Relaxed crystal structures

Y31NbAg32 (Im-3m), relaxed in r2SCAN:
{"group": "Im-3m", "cell": {"a": 14.457}, "sites": [["Y", "6b", 0, 0.5, 0.5], ["Y", "8c", 0.25, 0.25, 0.25], ["Y", "12d", 0.25, 0, 0.5], ["Y", "12e", 0.2349, 0, 0], ["Y", "24h", 0, 0.2534, 0.2534], ["Nb", "2a", 0, 0, 0], ["Ag", "16f", 0.1283, 0.1283, 0.1283], ["Ag", "48k", 0.1209, 0.1209, 0.3707]]}

Y31NbAg32 (Im-3m), no spin, relaxed in r2SCAN:
{"group": "Im-3m", "cell": {"a": 14.459}, "sites": [["Y", "6b", 0, 0.5, 0.5], ["Y", "8c", 0.25, 0.25, 0.25], ["Y", "12d", 0.25, 0, 0.5], ["Y", "12e", 0.2518, 0, 0], ["Y", "24h", 0, 0.2479, 0.2479], ["Nb", "2a", 0, 0, 0], ["Ag", "16f", 0.1152, 0.1152, 0.1152], ["Ag", "48k", 0.1264, 0.1264, 0.3773]]}

Y31TcAg32 (Im-3m), relaxed in r2SCAN:
{"group": "Im-3m", "cell": {"a": 14.438}, "sites": [["Y", "6b", 0, 0.5, 0.5], ["Y", "8c", 0.25, 0.25, 0.25], ["Y", "12d", 0.25, 0, 0.5], ["Y", "12e", 0.212, 0, 0], ["Y", "24h", 0, 0.2572, 0.2572], ["Tc", "2a", 0, 0, 0], ["Ag", "16f", 0.1352, 0.1352, 0.1352], ["Ag", "48k", 0.1158, 0.1158, 0.3649]]}

Y31HfAg32 (Im-3m), relaxed in r2SCAN:
{"group": "Im-3m", "cell": {"a": 14.47}, "sites": [["Y", "6b", 0, 0.5, 0.5], ["Y", "8c", 0.25, 0.25, 0.25], ["Y", "12d", 0.25, 0, 0.5], ["Y", "12e", 0.2516, 0, 0], ["Y", "24h", 0, 0.2484, 0.2484], ["Hf", "2a", 0, 0, 0], ["Ag", "16f", 0.1169, 0.1169, 0.1169], ["Ag", "48k", 0.1263, 0.1263, 0.3769]]}

PrY31Ag32 (Im-3m), relaxed in r2SCAN:
{"group": "Im-3m", "cell": {"a": 14.516}, "sites": [["Pr", "2a", 0, 0, 0], ["Y", "6b", 0, 0.5, 0.5], ["Y", "8c", 0.25, 0.25, 0.25], ["Y", "12d", 0.25, 0, 0.5], ["Y", "12e", 0.2509, 0, 0], ["Y", "24h", 0, 0.2501, 0.2501], ["Ag", "16f", 0.1276, 0.1276, 0.1276], ["Ag", "48k", 0.1249, 0.1249, 0.375]]}

Y31NbAg32 (Im-3m), relaxed in LDA:
{"group": "Im-3m", "cell": {"a": 14.114}, "sites": [["Y", "6b", 0, 0.5, 0.5], ["Y", "8c", 0.25, 0.25, 0.25], ["Y", "12d", 0.25, 0, 0.5], ["Y", "12e", 0.2345, 0, 0], ["Y", "24h", 0, 0.2538, 0.2538], ["Nb", "2a", 0, 0, 0], ["Ag", "16f", 0.1284, 0.1284, 0.1284], ["Ag", "48k", 0.1203, 0.1203, 0.3702]]}

Y31TiAg32 (Im-3m), relaxed in LDA:
{"group": "Im-3m", "cell": {"a": 14.115}, "sites": [["Y", "6b", 0, 0.5, 0.5], ["Y", "8c", 0.25, 0.25, 0.25], ["Y", "12d", 0.25, 0, 0.5], ["Y", "12e", 0.2543, 0, 0], ["Y", "24h", 0, 0.2463, 0.2463], ["Ti", "2a", 0, 0, 0], ["Ag", "16f", 0.1128, 0.1128, 0.1128], ["Ag", "48k", 0.1279, 0.1279, 0.3784]]}

Y31RhAg32 (Im-3m), relaxed in LDA:
{"group": "Im-3m", "cell": {"a": 14.095}, "sites": [["Y", "6b", 0, 0.5, 0.5], ["Y", "8c", 0.25, 0.25, 0.25], ["Y", "12d", 0.25, 0, 0.5], ["Y", "12e", 0.2122, 0, 0], ["Y", "24h", 0, 0.2584, 0.2584], ["Rh", "2a", 0, 0, 0], ["Ag", "16f", 0.1364, 0.1364, 0.1364], ["Ag", "48k", 0.1142, 0.1142, 0.3629]]}

Y31MoAg32 (Im-3m), relaxed in r2SCAN:
{"group": "Im-3m", "cell": {"a": 14.453}, "sites": [["Y", "6b", 0, 0.5, 0.5], ["Y", "8c", 0.25, 0.25, 0.25], ["Y", "12d", 0.25, 0, 0.5], ["Y", "12e", 0.2324, 0, 0], ["Y", "24h", 0, 0.2542, 0.2542], ["Mo", "2a", 0, 0, 0], ["Ag", "16f", 0.1296, 0.1296, 0.1296], ["Ag", "48k", 0.1198, 0.1198, 0.3694]]}

Y31RuAg32 (Im-3m), relaxed in r2SCAN:
{"group": "Im-3m", "cell": {"a": 14.439}, "sites": [["Y", "6b", 0, 0.5, 0.5], ["Y", "8c", 0.25, 0.25, 0.25], ["Y", "12d", 0.25, 0, 0.5], ["Y", "12e", 0.2088, 0, 0], ["Y", "24h", 0, 0.2578, 0.2578], ["Ru", "2a", 0, 0, 0], ["Ag", "16f", 0.1365, 0.1365, 0.1365], ["Ag", "48k", 0.115, 0.115, 0.3638]]}

Y31WAg32 (Im-3m), relaxed in r2SCAN:
{"group": "Im-3m", "cell": {"a": 14.442}, "sites": [["Y", "6b", 0, 0.5, 0.5], ["Y", "8c", 0.25, 0.25, 0.25], ["Y", "12d", 0.25, 0, 0.5], ["Y", "12e", 0.226, 0, 0], ["Y", "24h", 0, 0.2558, 0.2558], ["W", "2a", 0, 0, 0], ["Ag", "16f", 0.1313, 0.1313, 0.1313], ["Ag", "48k", 0.1181, 0.1181, 0.3675]]}

Y31ZrAg32 (Im-3m), relaxed in r2SCAN:
{"group": "Im-3m", "cell": {"a": 14.475}, "sites": [["Y", "6b", 0, 0.5, 0.5], ["Y", "8c", 0.25, 0.25, 0.25], ["Y", "12d", 0.25, 0, 0.5], ["Y", "12e", 0.2518, 0, 0], ["Y", "24h", 0, 0.2485, 0.2485], ["Zr", "2a", 0, 0, 0], ["Ag", "16f", 0.1183, 0.1183, 0.1183], ["Ag", "48k", 0.1262, 0.1262, 0.3767]]}

LaY31Ag32 (Im-3m), relaxed in r2SCAN:
{"group": "Im-3m", "cell": {"a": 14.523}, "sites": [["La", "2a", 0, 0, 0], ["Y", "6b", 0, 0.5, 0.5], ["Y", "8c", 0.25, 0.25, 0.25], ["Y", "12d", 0.25, 0, 0.5], ["Y", "12e", 0.2513, 0, 0], ["Y", "24h", 0, 0.2501, 0.2501], ["Ag", "16f", 0.1282, 0.1282, 0.1282], ["Ag", "48k", 0.125, 0.125, 0.3752]]}
